Relaxed surfaces of RbSn2As2 (C2/m)

Miller indices refer to the conventional cell with roughly a = 7.2 Å, b = 4.0 Å, c = 10.6 Å, beta = 105.7°. A slab's termination, or an adsorbate's site, needn't be the most stable one. Unless it was free, the lattice is the bulk crystal's, which may come from another functional.

A (11-2) slab (20 As, 10 Rb and 20 Sn atoms), relaxed in r2SCAN+rVV10 with the first 20 atoms held:
50
Lattice="8.2099 0 0 1.8126 11.6662 0 0 0 31.2004" pbc="T T F"
Sn 4.019 9.875 12.89
Sn 8.124 9.875 12.89
As 2.28 6.123 13.823
As 6.385 6.123 13.823
Rb 4.359 3.308 14.07
Rb 8.464 3.308 14.07
As 2.334 0.494 14.317
As 6.439 0.494 14.317
Sn 2.406 8.408 15.251
Sn 6.511 8.408 15.251
Sn 2.094 11.529 15.95
Sn 6.199 11.529 15.95
As 4.459 7.777 16.883
As 8.564 7.777 16.883
Rb 2.434 4.962 17.13
Rb 6.539 4.962 17.13
As 0.408 2.148 17.377
As 4.513 2.148 17.377
Sn 4.586 10.062 18.311
Sn 8.691 10.062 18.311
Rb 9.172 10.107 7.26
As 3.089 7.555 8.443
As 7.238 7.529 8.471
Sn 2.64 4.833 8.868
Sn 6.739 4.813 8.88
Sn 5.228 8.251 9.973
Sn 9.348 8.123 10.106
Rb 2.311 1.504 10.613
As 4.623 4.405 10.655
As 8.737 4.358 10.654
Rb 6.406 1.571 10.868
As 1.886 10.464 11.098
As 6.014 10.494 11.145
Sn 8.469 6.479 12.213
Sn 4.373 6.571 12.171
Sn 2.42 1.7 19.029
Sn 6.533 1.792 18.987
As 2.592 9.443 20.055
As 6.719 9.473 20.103
Rb 8.597 6.7 20.332
As 2.17 3.866 20.545
As 6.266 3.913 20.547
Rb 4.482 6.767 20.588
Sn 5.654 0.148 21.094
Sn 1.564 0.02 21.228
Sn 4.152 3.438 22.333
Sn 8.264 3.458 22.32
As 7.765 0.741 22.729
As 3.704 0.715 22.757
Rb 7.644 9.83 23.941

A (112) slab (12 As, 6 Rb and 12 Sn atoms), relaxed in r2SCAN+rVV10:
30
Lattice="4.105 0 0 1.3044 13.241 0 0 0 29.8366" pbc="T T F"
As 2.318 1.541 7.818
Rb 3.532 11.245 7.797
As 3.321 7.515 7.998
Sn 4.399 3.131 8.382
Sn 1.254 5.988 8.585
Sn 2.233 0.861 10.506
As 1.476 12.333 10.45
Rb 1.398 8.886 10.773
Sn 3.805 3.633 11.223
As 1.729 5.402 11.18
Sn 1.453 11.937 13.153
As 3.502 10.169 13.314
Rb 3.708 6.688 13.641
Sn 1.958 1.223 13.833
As 3.988 3.018 13.784
Sn 3.593 9.873 16.003
As 1.562 8.078 16.053
Rb 1.843 4.408 16.196
As 2.049 0.927 16.523
Sn 1.297 12.399 16.684
Sn 1.746 7.463 18.614
As 3.822 5.693 18.657
Rb 4.153 2.21 19.064
Sn 3.317 10.235 19.331
As 1.274 12.004 19.386
Sn 4.297 5.108 21.251
Sn 1.151 7.965 21.455
As 2.229 3.581 21.839
As 3.233 9.555 22.018
Rb 3.323 13.092 22.04

A (201) slab (20 As, 10 Rb and 20 Sn atoms), relaxed in r2SCAN+rVV10 with the first 20 atoms held:
50
Lattice="7.9518 0 0 1.9879 12.1491 0 0 0 31.0693" pbc="T T F"
Sn 3.976 10.739 13.058
Sn 7.952 10.739 13.058
As 1.988 6.718 13.708
As 5.964 6.718 13.708
Rb 3.976 3.844 14.018
Rb 7.952 3.844 14.018
As 1.988 0.97 14.328
As 5.964 0.97 14.328
Sn 1.988 9.098 14.977
Sn 5.964 9.098 14.977
Sn 3.976 0.512 16.092
Sn 7.952 0.512 16.092
As 3.976 8.64 16.742
As 7.952 8.64 16.742
Rb 1.988 5.766 17.052
Rb 5.964 5.766 17.052
As 3.976 2.892 17.361
As 7.952 2.892 17.361
Sn 3.976 11.02 18.011
Sn 7.952 11.02 18.011
Rb 3.715 6.699 6.121
As 1.597 8.001 8.415
As 5.622 8.101 8.462
Sn 1.804 5.278 8.868
Sn 5.806 5.349 8.85
Sn 3.527 8.933 9.939
Sn 7.573 9.033 9.966
Rb 2.001 1.737 10.62
Rb 5.986 1.737 10.599
As 3.834 4.777 10.611
As 7.784 4.792 10.607
As 2.089 10.995 11.141
As 6.057 11.054 11.194
Sn 3.956 7.011 12.003
Sn 7.933 7.041 11.997
Sn 2.008 2.6 19.067
Sn 5.982 2.57 19.072
As 1.894 10.706 19.875
As 5.863 10.765 19.928
Rb 3.963 7.873 20.45
As 2.13 4.834 20.459
As 6.132 4.818 20.462
Rb 7.93 7.873 20.47
Sn 6.343 0.577 21.103
Sn 2.437 0.677 21.13
Sn 4.159 4.333 22.202
Sn 8.109 4.262 22.219
As 0.342 1.51 22.607
As 4.366 1.61 22.654
Rb 2.249 2.912 24.948

A (22-1) slab (12 As, 6 Rb and 12 Sn atoms), relaxed in r2SCAN+rVV10 with the first 12 atoms held:
30
Lattice="4.105 0 0 1.1916 20.536 0 0 0 25.9941" pbc="T T F"
As 3.892 7.807 11.091
As 4.205 2.74 11.427
Sn 1.785 14.358 11.987
Rb 1.813 10.436 12.128
Sn 1.84 6.513 12.269
As 3.525 18.131 12.829
As 3.838 13.064 13.165
Sn 4.332 4.146 13.725
Rb 0.254 0.223 13.866
Sn 1.473 16.837 14.007
As 1.967 7.919 14.567
As 2.28 2.852 14.904
As 2.014 5.157 8.165
Sn 4.471 14.461 8.221
Rb 4.294 10.627 8.273
Sn 4.052 6.924 8.484
As 1.075 17.152 9.066
As 2.3 13.163 9.59
Rb 3.226 20.272 9.863
Sn 2.149 4.177 10.526
Sn 3.156 16.624 10.691
Sn 4.208 14.571 15.303
Sn 4.023 6.482 15.468
Rb 4.138 10.923 16.131
As 5.063 18.032 16.404
As 2.183 14.043 16.928
Sn 2.12 3.735 17.51
Rb 1.878 0.032 17.721
As 4.158 5.502 17.829
Sn 2.892 16.734 17.773

A (111) slab (20 As, 10 Rb and 20 Sn atoms), relaxed in r2SCAN+rVV10:
50
Lattice="8.2099 0 0 -0.6211 11.3673 0 0 0 31.6026" pbc="T T F"
Rb 0.24 0.025 7.601
As 3.322 7.72 8.49
As 7.458 7.847 8.592
Sn 1.268 6.49 9.53
Sn 5.379 6.504 9.513
As 2.295 1.982 9.878
As 6.44 1.986 9.878
Sn 0.283 3.691 10.045
Sn 4.398 3.663 9.995
Rb 1.561 9.92 10.83
Rb 5.474 9.958 10.752
As 1.722 6.578 12.176
As 5.812 6.571 12.161
Sn 3.787 4.857 12.641
Sn 2.178 2.028 12.684
Sn 6.289 2.035 12.689
Sn 7.894 4.879 12.667
As 0.111 0.307 13.077
As 4.223 0.317 13.1
Rb -0.408 8.415 14.223
Rb 3.714 8.404 14.255
As 3.98 4.947 15.283
As -0.127 4.961 15.303
Sn 0.127 0.644 15.772
Sn 4.226 0.651 15.787
Sn 1.94 3.244 15.831
Sn 6.051 3.238 15.816
As 1.573 10.294 16.299
As 5.676 10.308 16.32
Rb 5.941 6.851 17.348
Rb 1.854 6.84 17.379
As 1.956 3.581 18.526
As 6.053 3.571 18.503
Sn 3.987 1.853 18.914
Sn 8.099 1.86 18.919
Sn 1.761 10.377 18.936
Sn 5.868 10.398 18.962
As -0.277 8.677 19.426
As 3.844 8.685 19.442
Rb -0.115 5.335 20.773
Rb 4.182 5.298 20.851
Sn 1.784 0.197 21.557
Sn 5.879 0.225 21.608
As 3.836 1.902 21.724
As 7.982 1.906 21.725
Sn 0.177 8.765 22.073
Sn 4.277 8.752 22.09
As 2.197 7.408 23.01
As 6.334 7.536 23.112
Rb 1.826 3.863 24.001

A (11-6) slab (28 As, 14 Rb and 28 Sn atoms), relaxed in r2SCAN+rVV10 with the first 30 atoms held:
70
Lattice="8.2099 0 0 -1.7841 22.002 0 0 0 26.1022" pbc="T T F"
Sn 0.227 7.971 11.195
Sn 4.332 7.971 11.195
As 0.1 5.278 11.28
As 4.205 5.278 11.28
Rb 0 0 11.429
Rb 4.105 0 11.429
As 2.221 16.724 11.577
As 6.326 16.724 11.577
Sn 2.094 14.031 11.662
Sn 6.199 14.031 11.662
Sn 2.406 11.048 12.818
Sn 6.511 11.048 12.818
As 2.28 8.355 12.903
As 6.385 8.355 12.903
Rb 2.18 3.077 13.051
Rb 6.285 3.077 13.051
As 0.295 19.8 13.2
As 4.4 19.8 13.2
Sn 0.169 17.108 13.285
Sn 4.274 17.108 13.285
Sn 0.481 14.125 14.44
Sn 4.586 14.125 14.44
As 0.354 11.432 14.525
As 4.459 11.432 14.525
Rb 0.254 6.154 14.674
Rb 4.359 6.154 14.674
As 0.154 0.875 14.822
As 4.259 0.875 14.822
Sn 2.348 20.185 14.907
Sn 6.453 20.185 14.907
Rb 2.13 13.372 7.355
Rb 6.258 13.383 7.351
Sn -0.071 1.633 7.914
Sn 4.307 1.664 7.937
Sn 0.218 8.366 8.312
Sn 4.361 8.356 8.311
As 2.273 10.293 8.341
As 6.377 10.298 8.314
As 5.569 21.021 8.287
As 3.262 21.059 8.296
Rb 4.298 17.805 9.16
As 2.112 2.073 9.537
Sn 2.142 4.883 9.496
Sn 6.255 5.123 9.509
As 6.24 2.441 9.629
Rb 0.192 18.892 9.671
As 0.077 13.804 9.901
As 4.184 13.826 9.886
Sn 0.171 11.108 10.21
Sn 4.274 11.116 10.203
Sn 2.406 17.04 15.9
Sn 6.509 17.047 15.892
As 2.496 14.33 16.217
As 6.603 14.352 16.201
Rb 6.488 9.264 16.431
As 2.224 3.713 16.473
Sn 2.209 1.031 16.593
Sn 6.322 1.271 16.606
As 6.352 4.081 16.566
Rb 2.382 10.351 16.943
As 1.111 7.135 17.815
As 3.418 7.097 17.806
As 0.303 17.858 17.788
As 4.407 17.863 17.762
Sn 2.319 19.8 17.792
Sn 6.462 19.79 17.791
Sn 0.325 4.521 18.188
Sn 4.157 4.49 18.166
Rb 4.55 14.784 18.747
Rb 0.422 14.773 18.751

A (20-3) slab (12 As, 6 Rb and 12 Sn atoms), relaxed in r2SCAN+rVV10:
30
Lattice="3.9759 0 0 -1.9879 12.9292 0 0 0 31.0319" pbc="T T F"
Rb 0 0.1 8.145
As 0 3.505 8.199
As 1.988 9.593 8.566
Sn 1.988 5.213 8.651
Sn 0 7.95 8.957
As 1.988 1.184 10.927
Sn 0 3 10.867
Rb 0 10.762 11.29
As 0 7.336 11.607
Sn 1.988 5.557 11.66
Sn 1.988 0.873 13.608
As 1.988 12.01 13.903
Rb 1.988 8.578 14.163
As 1.988 5.052 14.287
Sn 0 3.232 14.445
Sn 1.988 11.704 16.587
As 0 9.884 16.745
Rb 0 6.359 16.869
As 0 2.926 17.129
Sn 1.988 1.134 17.424
As 1.988 7.6 19.425
Sn 0 9.379 19.372
Rb 1.988 4.174 19.742
As 1.988 0.823 20.105
Sn 1.988 11.936 20.164
Sn 1.988 6.986 22.075
Sn 0 9.723 22.381
As 0 5.343 22.466
As 1.988 11.431 22.833
Rb 0 1.906 22.887

A (001) slab (8 As, 4 Rb and 8 Sn atoms), relaxed in r2SCAN+rVV10:
20
Lattice="4.105 0 0 0.2541 6.9571 0 0 0 36.4254" pbc="T T F"
Rb 4.049 0.252 8.227
As 4.214 4.642 10.45
As 1.98 1.159 10.632
Sn 2.166 3.561 11.795
Sn 4.281 6.921 11.925
Sn 3.75 2.104 14.275
Sn 1.842 5.547 14.3
As 1.699 0.955 15.597
As 3.895 4.426 15.641
Rb 3.73 2.053 18.202
Rb 1.82 5.563 18.223
As 1.656 3.19 20.784
As 3.852 6.661 20.829
Sn 3.709 2.069 22.126
Sn 1.801 5.513 22.15
Sn 1.27 0.695 24.5
Sn 3.384 4.056 24.631
As 3.571 6.458 25.793
As 1.336 2.974 25.976
Rb 1.248 0.408 28.198

A (10-1) slab (20 As, 10 Rb and 20 Sn atoms), relaxed in r2SCAN+rVV10:
50
Lattice="7.9518 0 0 0 11.1165 0 0 0 32.4783" pbc="T T F"
Rb 7.945 0.187 7.816
As 3.977 7.841 8.809
As 0.003 7.99 8.941
Sn 1.974 6.492 9.753
Sn 5.983 6.498 9.754
As 1.955 1.997 10.208
As 5.978 1.998 10.203
Sn 3.964 3.743 10.171
Sn 7.944 3.808 10.2
Rb 2.073 9.862 11.154
Rb 5.875 9.864 11.154
As 2 6.592 12.461
As 5.954 6.595 12.46
Sn 1.977 2.204 12.946
Sn 5.964 2.204 12.938
Sn 0 4.899 12.983
Sn 3.979 4.869 12.97
As 3.972 0.491 13.522
As 7.945 0.472 13.498
Rb 3.974 8.392 14.642
Rb 7.95 8.399 14.613
As 3.985 5.049 15.643
As 0.004 5.059 15.651
Sn 3.972 0.866 16.186
Sn 7.944 0.861 16.162
Sn 1.992 3.349 16.292
Sn 5.971 3.354 16.316
As 1.979 10.283 16.835
As 5.96 10.273 16.827
Rb 1.99 6.94 17.836
Rb 5.965 6.933 17.866
As 1.992 3.724 18.956
As 5.97 3.743 18.98
Sn 0 2.011 19.54
Sn 3.987 2.011 19.532
Sn 5.964 10.432 19.496
Sn 1.985 10.463 19.508
As 0.009 8.737 20.019
As 3.964 8.74 20.017
Rb 0.089 5.467 21.324
Rb 3.891 5.469 21.324
Sn 5.972 0.407 22.278
Sn 2 0.472 22.307
As 4.009 2.218 22.27
As 7.938 2.216 22.275
Sn 3.99 8.84 22.725
Sn 7.933 8.833 22.725
As 5.961 7.341 23.537
As 1.987 7.491 23.67
Rb 5.971 4.028 24.662

A (114) slab (12 As, 6 Rb and 12 Sn atoms), relaxed in r2SCAN+rVV10:
30
Lattice="4.105 0 0 1.0503 18.4429 0 0 0 28.212" pbc="T T F"
As 2.152 3.829 8.05
Sn 4.215 2.286 8.372
Rb 1.271 7.171 9.054
Sn 3.11 17.249 9.626
As 1.365 10.404 10.045
As 4.094 0.538 10.287
Sn 3.422 11.894 10.888
Rb 3.507 4.092 11.343
Sn 1.172 14.464 11.782
As 3.438 7.447 11.986
As 3.215 16.214 12.17
Sn 1.386 9.174 12.489
Rb 1.822 1.088 13.119
Sn 3.343 11.563 13.843
As 1.463 4.464 14.001
As 1.287 13.291 14.211
Sn 3.512 6.192 14.369
Rb 5.033 16.667 15.093
Sn 1.364 8.582 15.723
As 3.64 1.542 16.042
As 3.417 10.308 16.226
Sn 1.578 3.292 16.43
Rb 3.348 13.664 16.869
Sn 3.433 5.862 17.324
As 2.761 17.217 17.925
As 1.385 7.351 18.167
Sn 3.745 0.507 18.586
Rb 1.479 10.584 19.158
Sn 2.64 15.469 19.84
As 4.703 13.927 20.162

A (20-5) slab (12 As, 6 Rb and 12 Sn atoms), relaxed in r2SCAN+rVV10:
30
Lattice="3.9759 0 0 -1.9879 18.2136 0 0 0 28.4907" pbc="T T F"
As 0 17.894 8.178
Sn 1.988 16.289 8.395
Rb 1.988 3.101 9.106
Sn 0 12.802 9.759
As 1.988 6.255 10.157
As 1.988 14.578 10.352
Sn 0 7.755 11.051
Rb 1.988 18.187 11.341
Sn 1.988 10.176 12.003
As 0 3.261 12.07
As 0 11.94 12.367
Sn 1.988 5.005 12.59
Rb 0 15.202 13.189
Sn 0 7.274 14.023
As 1.988 0.291 14.055
As 1.988 9.021 14.435
Sn 0 2.039 14.468
Rb 1.988 12.324 15.302
Sn 1.988 4.308 15.901
As 1.988 15.586 16.124
As 0 6.051 16.421
Sn 0 17.35 16.488
Rb 0 9.339 17.15
Sn 0 1.557 17.44
As 0 12.948 18.139
As 1.988 3.057 18.334
Sn 1.988 14.724 18.731
Rb 1.988 6.212 19.384
Sn 0 11.237 20.096
As 1.988 9.632 20.313
